Relaxed structures: Na3Sr3La3OF17

A second O atom was put on F sites at different distances from the first, in O-doped NaSrLaF6. All runs used one cell of 27 atoms, in which the atoms and the lattice relaxed.

Na3Sr3La3OF17 (P1), spin-polarized, relaxed in HSE06:
27
Lattice="3.128 5.3637 -3.8198 3.1297 -5.4025 -3.8732 -6.2686 -0.0179 -3.8554" pbc="T T T"
Na -0.032 -0.066 -11.475
F 1.405 -1.689 -8.739
F -2.155 -0.448 -8.711
F 0.75 2.016 -8.688
Na -0.013 -0.018 -7.706
F -0.627 -2.145 -6.862
F -1.55 1.655 -6.898
F -0.94 -4.887 -6.84
Sr -3.108 -1.861 -6.791
Sr 3.113 -1.84 -6.782
F 2.155 0.465 -6.848
F 4.721 1.554 -6.834
F -3.835 3.195 -6.811
Sr 0.031 3.592 -6.751
La 0.014 -3.608 -4.937
F 3.863 -3.384 -4.856
O -4.892 -1.652 -4.877
F 1.427 -1.67 -4.867
F -2.108 -0.391 -4.879
La 3.085 1.74 -4.922
La -3.139 1.772 -4.921
F 0.698 2.003 -4.863
F 0.974 4.956 -4.826
Na 0.001 -0.017 -3.849
F -0.632 -2.123 -3.001
F 2.167 0.455 -2.967
F -1.529 1.594 -2.981

Na3Sr3La3OF17 (P1), spin-polarized, relaxed in PBEsol:
27
Lattice="3.1044 5.3157 -3.7723 3.1101 -5.3665 -3.8389 -6.2293 -0.0204 -3.8176" pbc="T T T"
Na -0.026 -0.095 -11.365
F 1.398 -1.678 -8.656
F -2.149 -0.462 -8.619
F 0.748 1.993 -8.592
Na -0.02 -0.023 -7.633
F -0.941 -4.853 -6.776
F -0.625 -2.129 -6.792
F 2.131 0.45 -6.776
F 4.689 1.519 -6.757
F -1.543 1.652 -6.838
Sr -3.095 -1.862 -6.719
Sr 3.088 -1.833 -6.715
F -3.824 3.165 -6.738
Sr 0.03 3.566 -6.685
La 0.019 -3.585 -4.889
La 3.056 1.719 -4.87
La -3.124 1.762 -4.866
F 3.829 -3.364 -4.81
O -4.837 -1.686 -4.805
F 1.424 -1.658 -4.82
F -2.091 -0.39 -4.843
F 0.679 1.985 -4.814
F 0.969 4.905 -4.773
Na 0.002 -0.018 -3.811
F -0.618 -2.098 -2.967
F 2.14 0.434 -2.913
F -1.52 1.577 -2.948

Na3Sr3La3OF17 (P1), spin-polarized, relaxed in r2SCAN:
27
Lattice="3.1054 5.3251 -3.8138 3.1131 -5.3689 -3.8695 -6.2284 -0.0152 -3.8498" pbc="T T T"
Na -0.03 -0.068 -11.453
F 1.404 -1.657 -8.73
F -2.122 -0.461 -8.702
F 0.727 1.994 -8.674
Na -0.014 -0.018 -7.696
F -0.61 -2.119 -6.853
F -1.534 1.634 -6.889
F -0.951 -4.853 -6.83
Sr -3.084 -1.85 -6.784
Sr 3.093 -1.83 -6.776
F 2.124 0.459 -6.84
F 4.697 1.527 -6.822
F -3.806 3.186 -6.802
Sr 0.029 3.569 -6.745
La 0.018 -3.584 -4.931
F 3.817 -3.374 -4.854
O -4.85 -1.627 -4.868
F 1.427 -1.636 -4.86
F -2.073 -0.405 -4.88
La 3.062 1.726 -4.916
La -3.12 1.76 -4.914
F 0.667 1.983 -4.857
F 0.985 4.907 -4.817
Na 0.003 -0.017 -3.842
F -0.616 -2.093 -2.996
F 2.134 0.444 -2.957
F -1.515 1.566 -2.978

Na3Sr3La3OF17 (P1), spin-polarized, relaxed in r2SCAN+D4:
27
Lattice="3.0959 5.3101 -3.8084 3.1044 -5.3534 -3.8628 -6.2095 -0.0142 -3.8432" pbc="T T T"
Na -0.03 -0.065 -11.432
F 1.4 -1.646 -8.717
F -2.109 -0.461 -8.689
F 0.719 1.987 -8.661
Na -0.014 -0.018 -7.682
F -1.528 1.625 -6.875
F -0.952 -4.838 -6.817
F -0.606 -2.11 -6.841
Sr -3.074 -1.843 -6.773
Sr 3.085 -1.824 -6.766
F 2.115 0.459 -6.829
F 4.684 1.521 -6.81
F -3.791 3.181 -6.791
Sr 0.029 3.558 -6.736
La 0.018 -3.573 -4.922
O -4.837 -1.614 -4.863
F 1.423 -1.625 -4.852
F -2.062 -0.407 -4.873
La 3.054 1.722 -4.908
La -3.11 1.754 -4.906
F 3.801 -3.366 -4.848
F 0.661 1.976 -4.85
F 0.987 4.891 -4.811
Na 0.003 -0.016 -3.832
F -0.613 -2.084 -2.99
F 2.125 0.444 -2.952
F -1.509 1.559 -2.973

Na3Sr3La3O2F16 (P1), close pair, relaxed in HSE06:
27
Lattice="3.1622 5.2865 -3.7224 3.169 -5.4207 -3.9053 -6.4065 -0.061 -3.8752" pbc="T T T"
F 1.37 -1.704 -8.74
F -2.301 -0.617 -8.657
F 0.849 1.932 -8.635
O -1.748 3.054 -8.133
Na -0.088 -0.018 -7.732
Na -3.202 5.131 -7.503
O -1.666 1.927 -7.181
F -0.94 -4.925 -6.932
F -0.67 -2.18 -6.894
Sr -3.218 -1.997 -6.759
Sr 3.092 -1.918 -6.762
F 2.147 0.366 -6.847
F 4.756 1.432 -6.748
Sr 0.112 3.555 -6.645
La 0.033 -3.635 -4.979
F -2.167 -0.352 -4.978
F 1.432 -1.699 -4.865
La 3.022 1.571 -4.874
La -3.235 1.813 -4.949
F 3.9 -3.45 -4.82
F 0.616 1.903 -4.825
F 0.994 4.887 -4.727
Na -0.047 -0.051 -3.853
F -0.587 -2.105 -2.993
F -1.59 1.562 -2.987
F 2.154 0.354 -2.857
F 2.315 3.17 -2.905

Na3Sr3La3O2F16 (P1), close pair, relaxed in PBEsol:
27
Lattice="3.135 5.2558 -3.6787 3.1366 -5.3846 -3.8574 -6.3619 -0.0627 -3.8417" pbc="T T T"
F 1.356 -1.684 -8.648
F -2.291 -0.622 -8.569
F 0.827 1.934 -8.527
O -1.741 3.043 -8.062
Na -0.107 -0.015 -7.646
Na -3.178 5.097 -7.438
O -1.657 1.914 -7.098
F -0.952 -4.891 -6.851
F -0.676 -2.162 -6.815
F 2.108 0.359 -6.769
Sr -3.209 -1.987 -6.686
Sr 3.057 -1.904 -6.686
F 4.713 1.417 -6.664
Sr 0.111 3.543 -6.574
La 0.025 -3.61 -4.921
F -2.152 -0.355 -4.936
La -3.211 1.804 -4.901
F 3.857 -3.418 -4.764
F 1.421 -1.681 -4.805
La 2.983 1.554 -4.818
F 0.593 1.901 -4.774
F 0.991 4.856 -4.675
Na -0.05 -0.051 -3.812
F -0.581 -2.091 -2.955
F -1.579 1.548 -2.959
F 2.297 3.148 -2.881
F 2.124 0.348 -2.811

Na3Sr3La3O2F16 (P1), close pair, relaxed in r2SCAN:
27
Lattice="3.1387 5.2603 -3.7097 3.1431 -5.39 -3.8886 -6.3711 -0.0606 -3.8724" pbc="T T T"
F 1.362 -1.662 -8.718
F -2.274 -0.63 -8.635
F 0.823 1.928 -8.595
O -1.743 3.052 -8.131
Na -0.102 -0.016 -7.708
Na -3.187 5.106 -7.496
O -1.658 1.913 -7.157
F -0.965 -4.891 -6.913
F -0.666 -2.153 -6.869
F 2.1 0.362 -6.827
Sr -3.215 -1.99 -6.737
Sr 3.061 -1.906 -6.742
F 4.725 1.402 -6.719
Sr 0.116 3.549 -6.63
La 0.029 -3.612 -4.961
F -2.141 -0.362 -4.976
La 2.985 1.552 -4.857
La -3.216 1.811 -4.944
F 3.846 -3.429 -4.806
F 1.427 -1.659 -4.838
F 0.576 1.895 -4.812
F 1.009 4.853 -4.713
Na -0.05 -0.051 -3.839
F -0.57 -2.086 -2.981
F -1.579 1.536 -2.988
F 2.301 3.159 -2.909
F 2.112 0.347 -2.831

Na3Sr3La3O2F16 (P1), close pair, relaxed in r2SCAN+D4:
27
Lattice="3.1289 5.246 -3.7026 3.1332 -5.3749 -3.8805 -6.3528 -0.0603 -3.866" pbc="T T T"
F 1.356 -1.649 -8.703
F -2.263 -0.631 -8.618
F 0.817 1.922 -8.577
O -1.739 3.046 -8.119
Na -0.107 -0.013 -7.69
Na -3.176 5.091 -7.483
O -1.652 1.909 -7.144
F -0.967 -4.876 -6.9
F -0.663 -2.144 -6.854
F 2.088 0.361 -6.814
Sr -3.208 -1.985 -6.723
Sr 3.05 -1.9 -6.73
F 4.711 1.392 -6.704
Sr 0.117 3.542 -6.619
La 0.029 -3.602 -4.95
F -2.13 -0.362 -4.971
La -3.207 1.808 -4.936
F 3.829 -3.422 -4.799
F 1.422 -1.648 -4.828
La 2.973 1.545 -4.847
F 0.567 1.888 -4.806
F 1.012 4.838 -4.705
Na -0.05 -0.051 -3.828
F -0.564 -2.078 -2.973
F -1.574 1.528 -2.984
F 2.293 3.151 -2.905
F 2.1 0.345 -2.822

Na3Sr3La3O2F16 (P1), middle pair, spin-polarized, relaxed in HSE06:
27
Lattice="3.1337 5.384 -3.8483 3.1639 -5.4276 -3.8848 -6.2562 0.0045 -3.8325" pbc="T T T"
Na 0.042 -0.065 -11.417
F 1.458 -1.677 -8.755
F -2.147 -0.415 -8.703
F 0.784 2.032 -8.732
Na 0.008 -0.019 -7.719
F -0.647 -2.19 -6.926
F 2.172 0.487 -6.88
F -1.513 1.674 -6.915
F -0.837 -4.919 -6.824
Sr -3.124 -1.836 -6.776
Sr 3.163 -1.803 -6.805
F 4.72 1.569 -6.844
F -3.797 3.231 -6.817
Sr 0.067 3.615 -6.764
La 0.046 -3.617 -4.947
O 3.9 -3.453 -4.879
F 1.411 -1.65 -4.894
F -2.062 -0.395 -4.892
La -3.078 1.777 -4.933
La 3.093 1.762 -4.947
F 0.709 2.026 -4.879
O -4.855 -1.641 -4.847
F 0.997 4.994 -4.829
Na 0.016 -0.008 -3.861
F -0.614 -2.121 -2.995
F 2.165 0.461 -2.978
F -1.489 1.629 -2.966

Na3Sr3La3O2F16 (P1), middle pair, spin-polarized, relaxed in PBEsol:
27
Lattice="3.1099 5.3371 -3.8048 3.1436 -5.3869 -3.8471 -6.21 0.0044 -3.7904" pbc="T T T"
Na 0.056 -0.071 -11.307
F 1.456 -1.661 -8.663
F -2.139 -0.416 -8.602
F 0.778 2.007 -8.638
Na 0.002 -0.025 -7.643
F -0.652 -2.179 -6.861
F -1.498 1.673 -6.854
F -0.829 -4.885 -6.757
F 2.148 0.476 -6.805
F 4.686 1.535 -6.77
Sr -3.114 -1.84 -6.706
Sr 3.146 -1.792 -6.73
F -3.769 3.209 -6.742
Sr 0.068 3.587 -6.701
La 0.047 -3.595 -4.894
F -2.04 -0.4 -4.853
La 3.062 1.749 -4.896
La -3.054 1.763 -4.879
O 3.892 -3.4 -4.813
O -4.801 -1.654 -4.779
F 1.403 -1.636 -4.85
F 0.689 2.012 -4.828
F 0.995 4.943 -4.779
Na 0.016 -0.007 -3.816
F -0.6 -2.096 -2.965
F 2.132 0.45 -2.93
F -1.466 1.61 -2.918

Na3Sr3La3O2F16 (P1), middle pair, spin-polarized, relaxed in r2SCAN:
27
Lattice="3.1107 5.3494 -3.8434 3.1421 -5.3919 -3.8777 -6.211 0.006 -3.8262" pbc="T T T"
Na 0.04 -0.063 -11.383
F 1.452 -1.639 -8.744
F -2.114 -0.424 -8.688
F 0.758 2.014 -8.717
Na 0.006 -0.018 -7.708
F -0.634 -2.163 -6.915
F 2.139 0.488 -6.87
F -1.493 1.655 -6.907
F -0.849 -4.883 -6.811
Sr -3.101 -1.827 -6.771
Sr 3.139 -1.788 -6.798
F 4.694 1.542 -6.828
F -3.764 3.222 -6.804
Sr 0.066 3.593 -6.761
La 0.049 -3.59 -4.937
O 3.855 -3.436 -4.876
F 1.409 -1.611 -4.888
F -2.028 -0.412 -4.89
La -3.055 1.763 -4.925
La 3.067 1.751 -4.939
F 0.675 2.011 -4.87
O -4.816 -1.613 -4.839
F 1.01 4.949 -4.826
Na 0.016 -0.005 -3.846
F -0.595 -2.092 -2.992
F 2.131 0.456 -2.973
F -1.468 1.603 -2.959

Na3Sr3La3O2F16 (P1), middle pair, spin-polarized, relaxed in r2SCAN+D4:
27
Lattice="3.1013 5.3348 -3.838 3.1322 -5.3762 -3.8713 -6.1922 0.0061 -3.8204" pbc="T T T"
Na 0.04 -0.061 -11.362
F 1.446 -1.628 -8.732
F -2.102 -0.425 -8.676
F 0.751 2.007 -8.705
Na 0.006 -0.017 -7.693
F -0.628 -2.154 -6.902
F 2.129 0.489 -6.86
F -1.487 1.646 -6.895
F -0.852 -4.868 -6.8
Sr -3.09 -1.821 -6.762
Sr 3.129 -1.782 -6.789
F 4.682 1.535 -6.817
F -3.751 3.216 -6.794
Sr 0.065 3.583 -6.752
La 0.05 -3.579 -4.929
O 3.836 -3.43 -4.873
F 1.405 -1.599 -4.882
F -2.017 -0.414 -4.884
La 3.057 1.747 -4.931
La -3.046 1.758 -4.918
F 0.667 2.004 -4.863
O -4.801 -1.602 -4.835
F 1.013 4.933 -4.821
Na 0.016 -0.004 -3.837
F -0.591 -2.082 -2.986
F 2.121 0.455 -2.967
F -1.462 1.594 -2.955

Na3Sr3La3O2F16 (P1), far pair, spin-polarized, relaxed in HSE06:
27
Lattice="3.1397 5.4274 -3.8231 3.0916 -5.4199 -3.8512 -6.2837 -0.0381 -3.8799" pbc="T T T"
Na -0.099 -0.035 -11.485
F 1.366 -1.733 -8.739
F -2.179 -0.445 -8.743
F 0.712 2.091 -8.685
F 4.002 -0.397 -8.611
Na -0.053 -0.045 -7.8
F -0.666 -2.153 -6.877
F -1.545 1.662 -6.906
F -0.99 -4.903 -6.821
Sr -3.143 -1.86 -6.805
O 2.133 0.527 -6.845
F 4.718 1.625 -6.819
F -3.851 3.207 -6.824
Sr 3.065 -1.875 -6.75
Sr 0.019 3.647 -6.745
La -0.039 -3.588 -4.929
O -4.912 -1.645 -4.884
F -2.124 -0.401 -4.893
La -3.147 1.758 -4.94
La 3.119 1.799 -4.907
F 0.724 2.019 -4.898
F 3.832 -3.386 -4.831
F 1.407 -1.68 -4.848
Na 0.008 -0.01 -3.891
F -0.655 -2.093 -2.983
F 2.172 0.483 -2.965
F -1.524 1.576 -2.99

Na3Sr3La3O2F16 (P1), far pair, spin-polarized, relaxed in PBEsol:
27
Lattice="3.1159 5.3839 -3.7784 3.0684 -5.3704 -3.7975 -6.2501 -0.0345 -3.8412" pbc="T T T"
Na -0.108 -0.042 -11.345
F 1.354 -1.707 -8.632
F -2.163 -0.447 -8.638
F 0.692 2.084 -8.584
F 3.938 -0.39 -8.484
Na -0.043 -0.019 -7.684
F -0.67 -2.114 -6.791
O 2.143 0.524 -6.774
F -1.546 1.664 -6.836
F -1.004 -4.848 -6.737
Sr 3.032 -1.852 -6.657
Sr -3.135 -1.84 -6.724
F 4.696 1.62 -6.745
Sr 0.002 3.629 -6.681
La -0.05 -3.539 -4.864
La -3.139 1.756 -4.886
La 3.102 1.78 -4.866
F 0.711 1.978 -4.881
F 3.793 -3.355 -4.767
O -4.87 -1.666 -4.803
F 1.397 -1.643 -4.788
F -2.119 -0.396 -4.848
Na 0.005 -0.001 -3.843
F -1.52 1.557 -2.954
F -0.653 -2.054 -2.939
F 2.142 0.47 -2.913
F 2.401 3.216 -2.919

Na3Sr3La3O2F16 (P1), far pair, spin-polarized, relaxed in r2SCAN:
27
Lattice="3.1178 5.3904 -3.8175 3.0734 -5.3822 -3.8418 -6.2443 -0.0345 -3.8732" pbc="T T T"
Na -0.101 -0.031 -11.455
F 1.364 -1.702 -8.721
F -2.147 -0.456 -8.73
F 0.682 2.073 -8.668
F 3.983 -0.404 -8.587
Na -0.05 -0.037 -7.786
F -0.65 -2.119 -6.866
F -1.526 1.641 -6.892
F -1.009 -4.863 -6.801
Sr -3.12 -1.844 -6.795
O 2.107 0.524 -6.835
F 4.696 1.607 -6.808
F -3.82 3.202 -6.813
Sr 3.043 -1.861 -6.737
Sr 0.014 3.628 -6.738
La -0.04 -3.554 -4.917
O -4.871 -1.614 -4.874
F -2.09 -0.416 -4.889
La -3.129 1.744 -4.932
La 3.102 1.789 -4.901
F 0.698 1.996 -4.899
F 3.785 -3.374 -4.825
F 1.406 -1.643 -4.834
Na 0.011 -0.006 -3.881
F -0.641 -2.057 -2.971
F 2.139 0.477 -2.959
F -1.512 1.545 -2.985

Na3Sr3La3O2F16 (P1), far pair, spin-polarized, relaxed in r2SCAN+D4:
27
Lattice="3.1086 5.375 -3.812 3.0651 -5.367 -3.8359 -6.2256 -0.0338 -3.8665" pbc="T T T"
Na -0.099 -0.031 -11.436
F 1.361 -1.693 -8.708
F -2.136 -0.457 -8.718
F 0.676 2.065 -8.655
F 3.977 -0.405 -8.576
Na -0.049 -0.036 -7.773
F -0.645 -2.11 -6.854
F -1.519 1.632 -6.879
F -1.011 -4.848 -6.789
Sr -3.11 -1.838 -6.785
O 2.096 0.522 -6.823
F 4.684 1.599 -6.797
F -3.806 3.197 -6.801
Sr 3.034 -1.855 -6.728
Sr 0.014 3.618 -6.728
La -0.039 -3.544 -4.908
O -4.855 -1.603 -4.869
F -2.078 -0.418 -4.882
La -3.12 1.738 -4.923
La 3.094 1.785 -4.893
F 0.692 1.989 -4.893
F 3.77 -3.367 -4.819
F 1.402 -1.633 -4.826
Na 0.012 -0.006 -3.874
F -0.637 -2.047 -2.964
F 2.129 0.476 -2.954
F -1.506 1.537 -2.979
